Relaxed point defects in SbTaO5 (Cc)

Each is one defect in a periodic cell, named by the atoms that it adds and removes. Nearby atoms may have rearranged, and its site needn't be the most stable one. Unless it was free, the lattice is the bulk crystal's, which may come from another functional.

O in place of one Ta atom (O51Sb10Ta9, charge -1), loosely relaxed in r2SCAN+rVV10:
70
Lattice="6.438 -7.1814 0.0235 -7.767 -2.3938 5.2462 -5.109 -7.1814 -5.2931" pbc="T T T"
O 0.951 -13.822 -4.049
Ta -0.828 -13.274 -4.048
Sb -3.643 -10.724 -3.81
Sb -3.657 -5.948 -3.799
O -1.798 -14.734 -3.312
O -1.838 -9.942 -3.297
O 2.005 -11.59 -2.899
O -4.444 -9.199 -2.907
O -0.816 -12.194 -2.555
O -7.257 -9.918 -2.431
O -0.88 -7.525 -2.443
O -3.377 -11.619 -2.001
O 3.103 -9.234 -1.979
O -3.387 -6.8 -1.987
Ta -1.356 -10.683 -1.395
O 0.371 -10.014 -1.353
Ta -7.79 -8.413 -1.408
O -6.097 -7.636 -1.387
Ta -1.375 -6.006 -1.422
O -6.263 -12.471 -1.305
O 0.325 -5.248 -1.34
Sb -4.234 -13.241 -1.174
Sb -4.303 -8.414 -1.165
Sb 2.14 -5.977 -1.219
Sb 2.153 -10.832 -1.137
O -7.351 -13.272 -1.047
O -2.448 -14 -0.697
O -2.494 -9.217 -0.706
O 3.983 -6.749 -0.669
O -2.46 -4.401 -0.714
O -9.006 -11.46 -0.595
O -5.064 -14.753 -0.312
O -5.101 -9.979 -0.296
O -5.094 -5.164 -0.254
O 1.394 -7.489 -0.226
O 1.283 -2.756 -0.242
O -7.322 -13.79 0.13
O -1.496 -11.674 0.161
O -1.494 -6.841 0.215
O -1.518 -2.085 0.204
O -7.895 -9.18 0.257
O -4.023 -12.36 0.615
O -10.51 -9.894 0.637
O -4.003 -7.58 0.643
O 2.551 -5.085 0.62
O -4.009 -2.746 0.633
Ta -8.472 -10.824 1.129
O -6.752 -11.537 1.236
O -0.344 -9.14 1.225
O -6.728 -6.712 1.249
Ta -8.431 -6.037 1.209
Ta -2.08 -8.35 1.31
O -0.299 -4.375 1.336
Ta -2.051 -3.717 1.263
Sb -4.96 -10.763 1.458
Sb 1.415 -8.393 1.462
Sb -4.897 -5.941 1.527
O -3.12 -5.15 1.808
O -9.592 -7.541 1.915
O -3.169 -9.969 1.963
O -5.806 -9.274 2.351
O 0.71 -6.789 2.363
O -5.739 -4.392 2.361
O -8.554 -5.106 2.802
O -2.039 -7.626 2.906
O -4.749 -6.86 3.232
O -4.678 -1.991 3.263
Ta -2.694 -10.773 3.878
O -0.986 -10.043 3.926
Sb -5.634 -3.63 4.111

O in place of one Ta atom (O51Sb10Ta9, charge -3), loosely relaxed in r2SCAN+rVV10:
70
Lattice="6.438 -7.1814 0.0235 -7.767 -2.3938 5.2462 -5.109 -7.1814 -5.2931" pbc="T T T"
Ta -0.651 -12.987 -4.181
O -5.459 -6.726 -4.024
Sb -3.642 -10.726 -3.816
Sb -3.655 -5.97 -3.805
O -1.814 -14.67 -3.325
O -1.834 -9.943 -3.305
O 2.025 -11.611 -2.869
O -4.45 -9.205 -2.91
O -0.84 -12.281 -2.462
O -7.252 -9.87 -2.467
O -0.876 -7.517 -2.489
O -3.365 -11.612 -2.007
O 3.095 -9.225 -1.963
O -3.381 -6.814 -1.987
Ta -7.804 -8.318 -1.485
Ta -1.364 -10.737 -1.418
O 0.363 -10.045 -1.357
O -6.08 -7.624 -1.374
Ta -1.378 -6.019 -1.433
O 0.315 -5.245 -1.359
Sb -4.323 -13.212 -1.156
Sb -4.303 -8.427 -1.167
Sb 2.135 -5.973 -1.204
O -7.148 -13.367 -1.062
O -6.18 -12.343 -1.085
Sb 2.157 -10.827 -1.122
O -2.486 -13.966 -0.686
O -2.499 -9.24 -0.748
O -2.45 -4.406 -0.728
O -9 -11.488 -0.636
O 3.964 -6.77 -0.65
O -5.053 -14.772 -0.28
O -5.091 -9.978 -0.288
O 1.364 -7.493 -0.261
O -5.081 -5.168 -0.242
O 1.288 -2.742 -0.241
O -1.495 -11.65 0.19
O -7.921 -9.19 0.166
O -1.49 -6.852 0.202
O -1.499 -2.102 0.165
O -7.664 -13.798 0.347
O -10.499 -9.917 0.635
O -4.001 -7.591 0.629
O 2.466 -5.096 0.62
O -3.989 -2.731 0.628
O -3.998 -12.362 0.659
Ta -8.462 -10.831 1.074
O -0.264 -9.123 1.218
O -6.732 -6.702 1.237
Ta -8.451 -6.026 1.212
O -6.748 -11.509 1.309
Ta -2.038 -8.417 1.258
O -0.307 -4.368 1.341
Ta -2.057 -3.695 1.26
Sb -4.96 -10.771 1.461
Sb 1.485 -8.315 1.474
Sb -4.883 -5.96 1.53
O -3.11 -5.154 1.788
O -3.157 -10.048 1.915
O -9.59 -7.548 1.917
O -5.757 -9.243 2.344
O -5.732 -4.403 2.349
O 0.645 -6.793 2.386
O -8.561 -5.106 2.81
O -2.207 -7.835 2.867
O -4.784 -6.831 3.258
O -4.669 -1.991 3.257
Ta -2.697 -10.731 3.866
O -0.967 -10.05 3.919
Sb -5.611 -3.63 4.095

O in place of one Ta atom (O51Sb10Ta9, charge -5), loosely relaxed in r2SCAN+rVV10:
70
Lattice="6.438 -7.1814 0.0235 -7.767 -2.3938 5.2462 -5.109 -7.1814 -5.2931" pbc="T T T"
Ta -0.628 -13.094 -4.149
O -5.425 -6.828 -3.946
Sb -3.607 -10.781 -3.821
Sb -3.661 -5.967 -3.779
O -1.827 -14.637 -3.324
O -1.795 -9.961 -3.333
O -4.469 -9.27 -2.905
O 2.026 -11.621 -2.806
O -7.339 -9.739 -2.497
O -0.918 -7.513 -2.488
O -0.802 -12.309 -2.446
O -6.027 -11.736 -2.091
O -3.332 -11.635 -2.037
O -3.385 -6.832 -1.968
O 3.083 -9.25 -1.925
O 0.355 -5.302 -1.473
Ta -1.405 -10.779 -1.437
Ta -7.817 -8.25 -1.438
Ta -1.369 -5.992 -1.401
O 0.34 -10.099 -1.316
O -6.058 -7.618 -1.337
Sb -4.967 -13.092 -1.234
Sb -4.291 -8.45 -1.167
Sb 2.163 -6.005 -1.176
Sb 2.163 -10.846 -1.03
O -2.453 -13.981 -0.659
O -2.497 -9.241 -0.749
O 3.978 -6.877 -0.65
O -6.974 -13.099 -0.561
O -8.989 -11.446 -0.645
O -2.457 -4.461 -0.647
O -4.981 -14.813 -0.279
O -5.1 -9.941 -0.226
O 1.341 -7.482 -0.218
O -5.121 -5.193 -0.212
O 1.367 -2.736 -0.235
O -1.566 -11.618 0.221
O -7.899 -9.18 0.195
O -1.479 -6.904 0.188
O -7.526 -14.097 0.252
O -1.468 -2.246 0.27
O -4.171 -12.362 0.552
O 2.564 -5.109 0.59
O -10.499 -9.915 0.657
O -4.002 -7.596 0.65
O -4.036 -2.72 0.673
O -0.133 -4.457 0.89
Ta -8.461 -10.804 1.083
Ta -8.508 -6.064 1.098
O -6.774 -6.692 1.247
O -0.294 -9.125 1.257
Ta -2.059 -8.409 1.344
O -6.755 -11.48 1.377
Sb -4.949 -10.773 1.499
Sb 1.465 -8.318 1.514
Sb -4.915 -5.979 1.55
Ta -1.843 -3.903 1.556
O -3.151 -5.205 1.808
O -9.621 -7.554 1.94
O -3.154 -10.02 1.988
O -5.752 -9.262 2.375
O 0.652 -6.772 2.408
O -5.751 -4.421 2.377
O -8.653 -5.163 2.77
O -2.033 -7.62 2.876
O -4.751 -6.88 3.253
O -4.708 -1.971 3.292
O -1.013 -10.1 3.947
Ta -2.711 -10.909 3.971
Sb -5.617 -3.605 4.109

O in place of one Ta atom (O51Sb10Ta9, charge -7), loosely relaxed in r2SCAN+rVV10:
70
Lattice="6.438 -7.1814 0.0235 -7.767 -2.3938 5.2462 -5.109 -7.1814 -5.2931" pbc="T T T"
Ta -0.673 -13.185 -4.059
Sb -3.586 -10.744 -3.856
O -5.47 -6.908 -3.844
Sb -3.696 -6.051 -3.742
O -1.702 -9.955 -3.412
O -1.844 -14.665 -3.336
O -4.427 -9.233 -2.905
O 2.027 -11.65 -2.815
O -7.406 -9.681 -2.549
O -0.868 -7.514 -2.521
O -0.789 -12.373 -2.363
O -6.339 -11.767 -2.214
O -3.193 -11.461 -2.104
O 3.11 -9.212 -1.855
O -3.369 -6.854 -1.933
Ta -1.333 -5.99 -1.454
O 0.389 -5.308 -1.456
Sb -5.292 -13.28 -1.359
Ta -1.425 -10.797 -1.438
O 0.355 -10.088 -1.378
Ta -7.811 -8.254 -1.421
O -6.035 -7.664 -1.281
Sb 2.204 -6.013 -1.184
Sb 2.147 -10.853 -1.064
Sb -4.262 -8.482 -1.14
O -8.978 -11.362 -0.707
O -2.444 -9.197 -0.711
O -2.456 -4.463 -0.702
O -2.413 -14.006 -0.619
O 3.999 -6.856 -0.647
O -7.278 -13.111 -0.443
O 1.391 -7.554 -0.336
O 1.404 -2.715 -0.269
O -5.139 -14.99 -0.213
O -5.019 -10.019 -0.234
O -5.157 -5.194 -0.249
O -1.506 -11.594 0.233
O -7.852 -9.198 0.194
O -1.469 -6.873 0.168
O -7.652 -14.171 0.349
O -1.469 -2.193 0.303
O 2.532 -5.129 0.59
O -10.46 -9.972 0.703
O -4 -7.603 0.664
O -4.055 -2.755 0.663
O -3.955 -12.323 0.906
O -0.144 -4.366 0.894
Ta -8.397 -10.854 1.051
Ta -8.626 -6.005 1.099
O -0.339 -9.146 1.191
O -6.824 -6.656 1.279
O -6.665 -11.466 1.382
Ta -2.034 -8.332 1.359
Sb 1.451 -8.33 1.443
Sb -4.869 -10.764 1.54
Sb -5.008 -5.97 1.532
Ta -1.924 -3.892 1.516
O -3.246 -5.226 1.694
O -9.626 -7.588 1.948
O -3.094 -9.907 2.049
O 0.71 -6.774 2.22
O -5.696 -9.225 2.337
O -5.757 -4.384 2.387
O -1.736 -7.447 2.864
O -8.565 -5.175 2.869
O -4.717 -6.887 3.228
O -4.752 -1.928 3.277
Ta -2.687 -10.925 3.987
O -1.01 -10.058 3.961
Sb -5.62 -3.539 4.108

O in place of one Ta atom (O51Sb10Ta9, charge -2, atomic moments summing to 0.9 μB), loosely relaxed in r2SCAN+rVV10:
70
Lattice="6.438 -7.1814 0.0235 -7.767 -2.3938 5.2462 -5.109 -7.1814 -5.2931" pbc="T T T"
Ta -0.782 -13.221 -4.082
O -5.473 -6.676 -4.047
Sb -3.643 -10.73 -3.811
Sb -3.652 -5.954 -3.801
O -1.794 -14.703 -3.336
O -1.832 -9.949 -3.311
O 2.019 -11.601 -2.878
O -4.45 -9.199 -2.918
O -0.823 -12.214 -2.538
O -0.882 -7.517 -2.454
O -7.259 -9.887 -2.449
O -3.386 -11.626 -2.008
O 3.1 -9.23 -1.976
O -3.386 -6.8 -1.986
Ta -1.361 -10.695 -1.408
O 0.369 -10.028 -1.363
Ta -7.809 -8.378 -1.422
O -6.1 -7.629 -1.383
Ta -1.37 -6.002 -1.422
O 0.331 -5.242 -1.354
Sb -4.319 -13.237 -1.171
O -6.236 -12.449 -1.156
Sb -4.307 -8.415 -1.175
Sb 2.144 -5.973 -1.218
Sb 2.157 -10.827 -1.129
O -7.364 -13.283 -0.943
O -2.504 -9.233 -0.766
O -2.477 -13.983 -0.707
O 3.987 -6.75 -0.68
O -2.456 -4.397 -0.715
O -8.997 -11.444 -0.615
O -5.052 -14.781 -0.294
O -5.103 -9.964 -0.293
O 1.398 -7.492 -0.245
O -5.089 -5.163 -0.247
O 1.299 -2.761 -0.243
O -1.496 -11.667 0.162
O -7.904 -9.17 0.237
O -1.483 -6.84 0.204
O -1.513 -2.09 0.183
O -7.451 -13.792 0.274
O -4.019 -12.359 0.624
O -10.509 -9.908 0.645
O -3.997 -7.58 0.632
O 2.529 -5.088 0.612
O -4.002 -2.74 0.634
Ta -8.475 -10.824 1.118
O -0.307 -9.153 1.182
O -6.731 -6.703 1.239
Ta -8.445 -6.035 1.193
O -6.757 -11.5 1.289
Ta -2.06 -8.378 1.291
O -0.304 -4.373 1.331
Ta -2.055 -3.707 1.267
Sb -4.961 -10.763 1.452
Sb 1.43 -8.368 1.462
Sb -4.89 -5.947 1.526
O -3.115 -5.152 1.806
O -3.166 -10.003 1.939
O -9.59 -7.541 1.914
O -5.776 -9.253 2.343
O 0.695 -6.793 2.36
O -5.731 -4.399 2.362
O -8.558 -5.11 2.794
O -2.013 -7.727 2.882
O -4.744 -6.853 3.234
O -4.671 -1.988 3.256
Ta -2.695 -10.764 3.863
O -0.975 -10.057 3.923
Sb -5.624 -3.629 4.11

O in place of one Ta atom (O51Sb10Ta9, charge -4, atomic moments summing to 0.9 μB), loosely relaxed in r2SCAN+rVV10:
70
Lattice="6.438 -7.1814 0.0235 -7.767 -2.3938 5.2462 -5.109 -7.1814 -5.2931" pbc="T T T"
Ta -0.712 -13.191 -4.052
O -5.425 -6.782 -3.991
Sb -3.55 -10.745 -3.86
Sb -3.675 -5.904 -3.827
O -1.827 -14.711 -3.318
O -1.771 -9.944 -3.337
O -4.468 -9.293 -2.908
O 2.015 -11.596 -2.815
O -0.905 -7.523 -2.489
O -0.808 -12.298 -2.427
O -7.306 -9.806 -2.391
O -3.264 -11.613 -2.056
O -5.962 -11.946 -1.955
O -3.389 -6.819 -2.007
O 3.107 -9.256 -1.937
O 0.338 -5.302 -1.451
Ta -1.35 -10.711 -1.412
Ta -7.832 -8.269 -1.429
O -6.083 -7.615 -1.371
Ta -1.387 -6.002 -1.403
Sb -4.519 -13.059 -1.294
O 0.392 -10.069 -1.338
Sb -4.288 -8.419 -1.19
Sb 2.142 -6.022 -1.18
Sb 2.204 -10.855 -1.028
O -2.492 -9.231 -0.765
O -2.542 -13.939 -0.699
O -7.365 -13.303 -0.648
O -9.001 -11.382 -0.638
O 3.971 -6.875 -0.627
O -2.441 -4.477 -0.647
O -5.131 -14.636 -0.301
O 1.344 -7.526 -0.256
O 1.383 -2.732 -0.268
O -5.086 -9.912 -0.247
O -5.098 -5.196 -0.212
O -1.521 -11.626 0.196
O -7.918 -9.112 0.234
O -1.478 -6.9 0.191
O -1.469 -2.279 0.309
O -7.771 -14.037 0.355
O -4.086 -12.313 0.566
O -10.522 -9.847 0.616
O -3.998 -7.584 0.644
O 2.516 -5.155 0.614
O -4.051 -2.738 0.673
O -0.079 -4.467 0.969
Ta -8.436 -10.777 1.079
Ta -8.488 -6.034 1.144
O -6.727 -11.513 1.218
O -6.768 -6.694 1.227
O -0.33 -9.149 1.253
Ta -2.083 -8.395 1.364
Sb -4.937 -10.755 1.478
Sb 1.437 -8.375 1.465
Sb -4.91 -5.976 1.552
Ta -1.753 -3.981 1.702
O -3.126 -5.213 1.844
O -9.623 -7.532 1.914
O -3.162 -10 1.999
O 0.704 -6.798 2.331
O -5.793 -9.288 2.37
O -5.736 -4.415 2.371
O -8.613 -5.152 2.786
O -2.038 -7.591 2.891
O -4.768 -6.902 3.244
O -4.72 -1.958 3.281
Ta -2.735 -10.924 4.026
O -1.04 -10.098 3.951
Sb -5.64 -3.573 4.093

O in place of one Ta atom (O51Sb10Ta9, charge -6, atomic moments summing to 0.8 μB), loosely relaxed in r2SCAN+rVV10:
70
Lattice="6.438 -7.1814 0.0235 -7.767 -2.3938 5.2462 -5.109 -7.1814 -5.2931" pbc="T T T"
Ta -0.677 -13.188 -4.06
O -5.452 -6.884 -3.884
Sb -3.591 -10.758 -3.836
Sb -3.685 -6.02 -3.742
O -1.722 -9.943 -3.387
O -1.824 -14.681 -3.337
O -4.425 -9.229 -2.908
O 2.02 -11.641 -2.815
O -7.389 -9.719 -2.53
O -0.877 -7.506 -2.499
O -0.786 -12.37 -2.376
O -6.233 -11.742 -2.156
O -3.217 -11.48 -2.081
O 3.104 -9.223 -1.872
O -3.368 -6.843 -1.935
Sb -5.469 -13.398 -1.465
O 0.392 -5.304 -1.453
Ta -1.432 -10.8 -1.447
O 0.346 -10.092 -1.363
Ta -7.806 -8.266 -1.406
Ta -1.334 -5.974 -1.44
O -6.039 -7.649 -1.303
Sb 2.203 -6.02 -1.184
Sb 2.145 -10.847 -1.06
Sb -4.268 -8.47 -1.146
O -8.977 -11.376 -0.677
O -2.441 -9.187 -0.686
O -2.454 -4.453 -0.677
O -2.404 -14.01 -0.643
O 4 -6.869 -0.647
O -7.272 -13.11 -0.466
O 1.38 -7.539 -0.294
O 1.39 -2.724 -0.253
O -5.089 -14.914 -0.229
O -5.038 -9.982 -0.229
O -5.139 -5.192 -0.235
O -1.518 -11.58 0.234
O -7.849 -9.188 0.212
O -1.463 -6.874 0.178
O -7.644 -14.167 0.341
O -1.469 -2.207 0.296
O 2.538 -5.132 0.595
O -10.47 -9.931 0.686
O -3.993 -7.593 0.661
O -4.034 -2.757 0.67
O -4.014 -12.342 0.787
O -0.155 -4.393 0.904
Ta -8.41 -10.835 1.076
Ta -8.626 -6.003 1.07
O -0.326 -9.136 1.206
Ta -2.036 -8.361 1.318
O -6.827 -6.639 1.276
O -6.689 -11.477 1.37
Sb -4.879 -10.788 1.514
Sb 1.475 -8.34 1.463
Sb -4.988 -5.969 1.54
Ta -1.919 -3.879 1.499
O -3.21 -5.222 1.74
O -3.096 -9.913 2.037
O -9.628 -7.574 1.953
O 0.754 -6.757 2.28
O -5.704 -9.257 2.351
O -5.749 -4.387 2.389
O -8.602 -5.164 2.831
O -1.729 -7.46 2.853
O -4.703 -6.901 3.229
O -4.745 -1.94 3.281
Ta -2.687 -10.921 3.978
O -1.005 -10.06 3.961
Sb -5.614 -3.563 4.117

O in place of one Sb atom (O51Sb9Ta10, charge -1), loosely relaxed in r2SCAN+rVV10:
70
Lattice="6.438 -7.1814 0.0235 -7.767 -2.3938 5.2462 -5.109 -7.1814 -5.2931" pbc="T T T"
Ta -0.713 -13.251 -4.059
O -5.57 -6.879 -4.025
O 2.474 -12.544 -3.899
Sb -3.59 -10.688 -3.869
O -1.873 -14.726 -3.271
O 1.991 -11.453 -3.251
O -1.766 -9.996 -3.342
O -4.386 -9.205 -2.93
O -7.228 -9.895 -2.46
O -0.739 -12.306 -2.419
O -0.778 -7.598 -2.397
O -3.269 -11.57 -2.047
O 3.09 -9.286 -2.03
O -3.283 -6.827 -1.808
Ta -1.524 -6.043 -1.553
O -6.04 -12.461 -1.352
Ta -1.308 -10.758 -1.436
O 0.436 -10.04 -1.428
Ta -7.783 -8.361 -1.433
O -6.08 -7.633 -1.375
O 0.269 -5.302 -1.331
Sb -4.203 -13.045 -1.198
Sb -4.262 -8.376 -1.206
Sb 2.185 -10.759 -1.062
Sb 2.055 -5.995 -1.141
O -8.835 -11.68 -0.791
O -2.441 -9.233 -0.678
O 3.897 -6.82 -0.666
O -2.487 -4.385 -0.673
O -2.541 -14.009 -0.639
O -5.033 -9.939 -0.322
O -5.062 -5.153 -0.313
O 1.339 -2.804 -0.338
O 1.344 -7.556 -0.199
O -5.204 -14.753 0.067
O -7.841 -14.089 0.192
O -1.477 -11.654 0.155
O -7.844 -9.194 0.201
O -1.481 -2.079 0.166
O -1.47 -6.818 0.252
O -10.272 -10.112 0.535
O -4.002 -12.331 0.635
O -4.018 -7.587 0.679
O 2.397 -5.137 0.651
O -3.99 -2.744 0.682
O -6.758 -11.49 1.16
Ta -8.541 -10.746 1.158
Ta -2.007 -8.351 1.163
Ta -1.97 -3.619 1.213
O -0.31 -9.154 1.273
O -6.7 -6.717 1.255
Ta -8.428 -6.025 1.267
O -0.266 -4.331 1.33
Sb -5.005 -10.705 1.438
Sb 1.456 -8.363 1.523
Sb -4.907 -5.966 1.457
O -3.081 -5.181 1.932
O -3.177 -9.954 1.97
O -9.44 -7.448 2.01
O -5.693 -4.409 2.323
O -5.79 -9.218 2.38
O 0.61 -6.908 2.54
O -8.511 -5.014 2.813
O -2.144 -7.582 2.862
O -4.655 -6.827 3.274
O -4.65 -2.044 3.28
Ta -2.643 -10.66 3.846
O -0.923 -9.988 3.922
Ta -2.657 -6.013 3.862
Sb -5.575 -3.653 4.089

O in place of one Sb atom (O51Sb9Ta10, charge -3), loosely relaxed in r2SCAN+rVV10:
70
Lattice="6.438 -7.1814 0.0235 -7.767 -2.3938 5.2462 -5.109 -7.1814 -5.2931" pbc="T T T"
O 0.595 -14.284 -4.586
Ta -0.765 -13.197 -4.124
Sb -3.614 -10.733 -3.819
O -1.877 -14.718 -3.294
O -1.773 -10.02 -3.33
O 1.806 -11.496 -3.073
O -4.398 -9.228 -2.908
O -7.244 -9.872 -2.495
O -0.736 -12.394 -2.399
O -0.752 -7.602 -2.408
O -3.297 -11.64 -2.007
O 3.126 -9.198 -1.957
O -3.275 -6.871 -1.837
Ta -1.538 -6.053 -1.553
O -6.053 -12.416 -1.39
Ta -1.302 -10.825 -1.445
O 0.402 -10.055 -1.417
Ta -7.787 -8.319 -1.43
O -6.05 -7.637 -1.421
O 0.247 -5.278 -1.266
Sb 2.196 -10.81 -1.205
Sb -4.247 -8.402 -1.181
Sb 2.005 -5.989 -1.171
Sb -4.248 -13.174 -1.099
O -8.807 -11.651 -0.799
O -2.433 -9.261 -0.664
O 3.788 -6.752 -0.718
O -2.5 -4.449 -0.676
O -2.463 -13.994 -0.608
O -5.013 -9.943 -0.268
O -5.056 -5.15 -0.302
O 1.375 -2.808 -0.287
O 1.319 -7.562 -0.217
O -5.333 -14.562 -0.026
O -1.466 -2.206 0.117
O -7.959 -14.003 0.199
O -1.422 -11.624 0.194
O -7.825 -9.233 0.161
O -1.473 -6.839 0.259
O -10.255 -10.111 0.56
O -3.993 -2.773 0.621
O -3.935 -12.285 0.698
O -4.015 -7.589 0.68
O 2.388 -5.175 0.666
O -6.72 -11.476 1.185
Ta -8.504 -10.774 1.162
Ta -1.986 -8.385 1.18
Ta -2.009 -3.648 1.211
O -5.142 -14.833 1.323
O -0.294 -9.173 1.257
O -6.718 -6.691 1.287
O -0.289 -4.353 1.335
Sb -4.927 -5.965 1.445
Ta -8.439 -5.919 1.364
Sb -4.942 -10.706 1.505
Sb 1.475 -8.379 1.499
O -3.085 -5.218 1.933
O -3.139 -9.896 2.043
O -9.322 -7.431 2.064
O -5.819 -9.196 2.345
O -5.649 -4.406 2.347
O 0.638 -6.915 2.516
O -2.121 -7.591 2.881
O -8.499 -4.901 2.878
O -4.677 -6.825 3.263
O -4.616 -2.033 3.279
O -0.814 -9.96 3.804
Ta -2.639 -6.008 3.845
Ta -2.578 -10.504 4.044
Sb -5.539 -3.649 4.111

O in place of one Sb atom (O51Sb9Ta10, charge -5), loosely relaxed in r2SCAN+rVV10:
70
Lattice="6.438 -7.1814 0.0235 -7.767 -2.3938 5.2462 -5.109 -7.1814 -5.2931" pbc="T T T"
O 0.634 -14.426 -4.683
Ta -0.539 -13.156 -4.086
Sb -3.629 -10.735 -3.788
O 1.28 -12.376 -3.406
O -1.78 -14.687 -3.287
O -1.784 -10.005 -3.3
O -4.382 -9.215 -2.862
O -7.235 -9.864 -2.46
O -0.737 -7.564 -2.425
O -0.819 -12.394 -2.319
O -3.362 -11.618 -1.959
O 3.265 -8.948 -1.905
O -3.26 -6.859 -1.821
Ta -1.532 -6.004 -1.52
O -6.046 -12.379 -1.378
Ta -1.36 -10.835 -1.398
Ta -7.765 -8.323 -1.418
O -6.031 -7.618 -1.395
Sb 2.126 -10.888 -1.334
O 0.259 -9.988 -1.31
O 0.276 -5.261 -1.273
Sb -4.272 -13.199 -1.088
Sb -4.227 -8.374 -1.139
Sb 2.053 -5.946 -1.117
O -8.803 -11.611 -0.793
O 3.862 -6.638 -0.687
O -2.482 -14.007 -0.593
O -2.447 -9.233 -0.633
O -2.41 -4.551 -0.541
O -5.325 -14.729 -0.28
O -5.019 -9.912 -0.223
O 1.373 -7.53 -0.208
O -5.113 -5.164 -0.226
O 1.382 -2.777 -0.247
O -8.029 -13.945 0.128
O -1.457 -2.241 0.099
O -7.799 -9.25 0.176
O -1.394 -6.884 0.235
O -1.499 -11.608 0.272
O -10.231 -10.102 0.578
O -3.963 -2.769 0.632
O -4.007 -12.328 0.733
O -3.987 -7.562 0.707
O 2.415 -5.14 0.718
O -5.279 -15.105 1.117
Ta -8.485 -10.79 1.193
Ta -1.905 -8.392 1.197
Ta -2.046 -3.632 1.191
O -6.678 -11.491 1.294
O -0.21 -9.149 1.289
O -6.762 -6.714 1.324
Ta -8.477 -5.934 1.385
O -0.303 -4.33 1.361
Sb 1.569 -8.366 1.494
Sb -4.962 -5.974 1.472
Sb -4.902 -10.646 1.559
O -3.111 -5.204 1.949
O -3.061 -9.85 1.994
O -9.442 -7.42 2.073
O -5.777 -9.111 2.368
O -5.646 -4.407 2.386
O 0.709 -6.884 2.484
O -2.093 -7.533 2.859
O -8.501 -4.94 2.898
O -4.679 -6.787 3.282
O -4.591 -2.007 3.296
O -0.827 -9.987 3.725
Ta -2.643 -5.951 3.801
Ta -2.623 -10.503 4.046
Sb -5.557 -3.614 4.128

O in place of one Sb atom (O51Sb9Ta10, charge -7), loosely relaxed in r2SCAN+rVV10:
70
Lattice="6.438 -7.1814 0.0235 -7.767 -2.3938 5.2462 -5.109 -7.1814 -5.2931" pbc="T T T"
O 0.613 -14.446 -4.667
Ta -0.548 -13.149 -4.078
O 2.449 -12.717 -4.064
Sb -3.583 -10.655 -3.816
O -1.699 -9.961 -3.377
O -1.797 -14.696 -3.312
O 1.214 -12.455 -3.295
O -4.358 -9.116 -2.903
O -7.233 -9.853 -2.498
O -0.704 -7.548 -2.436
O -0.886 -12.459 -2.294
O -3.278 -11.407 -2.058
O 3.27 -8.876 -1.809
O -3.236 -6.865 -1.79
O -6.252 -12.306 -1.496
Ta -1.521 -6.009 -1.5
Ta -1.407 -10.866 -1.414
Sb 2.122 -10.879 -1.359
O 0.252 -10.027 -1.397
Ta -7.761 -8.263 -1.412
O -6.001 -7.62 -1.375
O 0.289 -5.266 -1.255
Sb -4.415 -13.264 -1.15
Sb -4.209 -8.39 -1.127
Sb 2.061 -5.957 -1.122
O -8.854 -11.611 -0.796
O 3.887 -6.603 -0.695
O -2.413 -9.204 -0.621
O -8.767 -6.913 -0.5
O -2.391 -4.556 -0.544
O 1.396 -7.567 -0.269
O -5.127 -5.151 -0.261
O 1.362 -2.716 -0.27
O -5.482 -14.846 -0.214
O -4.951 -9.948 -0.209
O -7.701 -9.326 0.106
O -1.471 -2.259 0.13
O -8.023 -13.919 0.18
O -1.503 -11.602 0.267
O -1.375 -6.888 0.255
O -10.19 -10.047 0.57
O -3.97 -2.803 0.616
O -3.997 -7.553 0.708
O 2.413 -5.118 0.688
O -3.958 -12.31 1.009
Ta -8.429 -10.774 1.177
O -0.207 -9.246 1.208
Ta -1.862 -8.406 1.216
Ta -2.018 -3.671 1.23
O -6.63 -11.496 1.318
O -0.25 -4.299 1.345
Sb 1.565 -8.406 1.444
O -6.778 -6.676 1.36
Sb -5 -5.956 1.445
Ta -8.552 -5.915 1.394
Sb -4.854 -10.66 1.599
O -3.154 -5.219 1.912
O -3.033 -9.837 2.018
O -9.418 -7.458 2.088
O 0.605 -6.998 2.346
O -5.753 -9.103 2.351
O -5.632 -4.378 2.388
O -2.099 -7.549 2.87
O -8.469 -4.951 2.955
O -4.718 -6.782 3.267
O -4.578 -1.992 3.283
O -0.832 -9.959 3.712
Ta -2.752 -5.986 3.794
Ta -2.622 -10.529 4.077
Sb -5.551 -3.557 4.124
